Relaxed structures: Pn-3m Cu2O(111) on P-3m1 MgAl2C2(0001)

1 cell of Cu2O(111) on 3 of MgAl2C2(0001), with [1-10] along [1-100]; the film is strained by −2.8% and −2.8% in the plane and +4.7% along its normal. The learned potential PET-MAD placed the film on the substrate, for up to three pairs of terminations. DFT then relaxed up to 6 Å on each side of the interface, with the rest of the substrate held and the rest of the film rigid, and the same atoms of each slab alone.

The interface (24 Al, 24 C, 36 Cu, 12 Mg and 18 O atoms), relaxed in r2SCAN+rVV10:
114
Lattice="0 5.8304 0 -5.0493 -2.9152 0 0 0 60.48" pbc="T T F"
Al -3.367 -1.94 7.819
Al -1.684 0.975 7.819
Al -0.001 3.891 7.819
C -1.683 -0.969 8.251
C -3.367 1.946 8.251
C 0 1.946 8.251
Mg -5.048 -2.911 9.836
Mg -3.365 0.004 9.836
Mg -1.682 2.919 9.836
C -3.365 -1.942 11.392
C -5.049 0.973 11.392
C -1.682 0.973 11.392
Al -1.684 -0.971 11.853
Al -3.367 1.944 11.853
Al -0.001 1.945 11.853
Al -3.366 -1.944 13.585
Al -1.683 0.972 13.585
Al 0 3.887 13.585
C -1.683 -0.972 14.05
C -3.366 1.944 14.05
C 0 1.944 14.05
Mg -3.366 0 15.603
Mg 0 0 15.603
Mg -1.683 2.915 15.603
C -3.366 -1.944 17.157
C -1.683 0.972 17.157
C 0 3.887 17.157
Al -1.683 -0.972 17.621
Al -3.366 1.944 17.621
Al 0 1.944 17.621
Al -3.366 -1.944 19.345
Al -1.683 0.972 19.345
Al 0 3.887 19.345
C -1.683 -0.972 19.81
C -3.366 1.944 19.81
C 0 1.944 19.81
Mg -3.366 0 21.363
Mg 0 0 21.363
Mg -1.683 2.915 21.363
C -3.366 -1.944 22.917
C -1.683 0.972 22.917
C 0 3.887 22.917
Al -1.683 -0.972 23.381
Al -3.366 1.944 23.381
Al 0 1.944 23.381
Al -1.688 0.973 25.139
Al -3.357 3.888 25.108
Al -0.002 3.886 25.094
C -1.676 -0.966 25.566
C -3.369 1.938 25.561
C -0.004 1.943 25.578
Mg -3.512 -0.069 27.147
Mg -4.918 2.864 27.11
Mg -1.666 3.047 27.163
C -3.349 3.892 28.503
C -0.011 3.908 28.65
Al -3.432 2.018 29.206
Al -1.702 4.829 29.23
C -1.695 1.014 29.325
Al -4.934 -0.955 29.351
O -4.259 -1.104 31.074
Cu -2.143 1.398 31.252
Cu -2.565 -1.18 31.768
Cu -4.914 -2.63 31.857
Cu -5.035 0.281 31.952
O -0.865 4.697 32.424
O -2.438 1.653 33.205
Cu -3.27 3.104 34.028
Cu -3.284 0.23 34.069
Cu -0.782 1.672 34.08
Cu -0.795 4.595 34.227
O -4.113 -1.264 34.836
O -0.714 4.54 36.029
Cu -4.083 -1.29 36.693
Cu -1.556 0.169 36.691
Cu -4.081 1.625 36.689
Cu -1.558 3.083 36.691
O -2.399 1.626 37.414
O -4.082 -1.289 38.535
Cu -4.924 -2.747 39.255
Cu -2.397 -1.29 39.253
Cu -4.923 0.169 39.255
Cu -2.4 1.625 39.257
O -0.716 4.541 39.978
O -2.398 1.626 41.099
Cu -3.241 0.168 41.819
Cu -0.714 1.625 41.817
Cu -3.24 3.085 41.819
Cu -0.716 4.54 41.82
O -4.082 -1.289 42.542
O -0.715 4.541 43.662
Cu -4.083 -1.29 44.384
Cu -1.556 0.169 44.383
Cu -4.081 1.625 44.381
Cu -1.558 3.083 44.383
O -2.399 1.626 45.106
O -4.082 -1.289 46.226
Cu -4.924 -2.747 46.947
Cu -2.397 -1.29 46.945
Cu -4.923 0.169 46.947
Cu -2.4 1.625 46.948
O -0.716 4.541 47.67
O -2.413 1.615 48.765
Cu -0.711 1.587 49.432
Cu -3.265 3.115 49.384
Cu -3.229 0.148 49.49
Cu -0.75 4.39 49.511
O -4.1 -1.289 50.181
O -0.786 4.164 51.349
Cu -4.166 -2.157 51.865
Cu -1.582 -0.115 51.948
Cu -4.104 1.256 51.986
Cu -1.721 2.694 51.965
O -2.467 1.243 52.739

The strained slab of Pn-3m Cu2O(111) alone (36 Cu and 18 O atoms), relaxed in r2SCAN+rVV10:
54
Lattice="0 5.8304 0 -5.0493 -2.9152 0 0 0 35.84" pbc="T T F"
O -3.75 -1.552 6.985
Cu -4.587 2.867 7.724
Cu -4.64 -0.188 7.761
Cu -2.127 4.379 7.761
Cu -1.633 1.086 7.918
O -0.391 4.28 8.363
O -2.41 1.637 9.55
Cu -0.596 4.45 10.209
Cu -3.194 0.169 10.303
Cu -0.75 1.629 10.344
Cu -3.21 3.098 10.277
O -4.077 -1.286 10.973
O -0.705 4.552 12.055
Cu -4.07 -1.282 12.796
Cu -1.544 0.178 12.794
Cu -4.068 1.634 12.792
Cu -1.546 3.092 12.795
O -2.387 1.635 13.517
O -4.069 -1.28 14.638
Cu -4.912 -2.739 15.359
Cu -2.385 -1.281 15.356
Cu -4.91 0.178 15.358
Cu -2.387 1.634 15.36
O -0.704 4.55 16.081
O -2.386 1.635 17.202
Cu -3.229 0.177 17.923
Cu -0.702 1.634 17.92
Cu -3.227 3.094 17.922
Cu -0.704 4.549 17.924
O -4.07 -1.28 18.645
O -0.703 4.55 19.766
Cu -4.07 -1.282 20.488
Cu -1.544 0.178 20.486
Cu -4.068 1.634 20.484
Cu -1.546 3.092 20.487
O -2.387 1.635 21.209
O -4.069 -1.28 22.33
Cu -2.385 -1.281 23.048
Cu -4.91 0.178 23.05
Cu -4.912 -2.739 23.05
Cu -2.387 1.634 23.052
O -0.704 4.55 23.773
O -2.401 1.624 24.869
Cu -0.699 1.595 25.535
Cu -3.252 3.124 25.487
Cu -3.216 0.157 25.593
Cu -0.738 4.399 25.614
O -4.088 -1.28 26.285
O -0.774 4.173 27.453
Cu -4.154 -2.148 27.968
Cu -1.57 -0.106 28.051
Cu -4.092 1.265 28.089
Cu -1.709 2.703 28.069
O -2.455 1.252 28.842
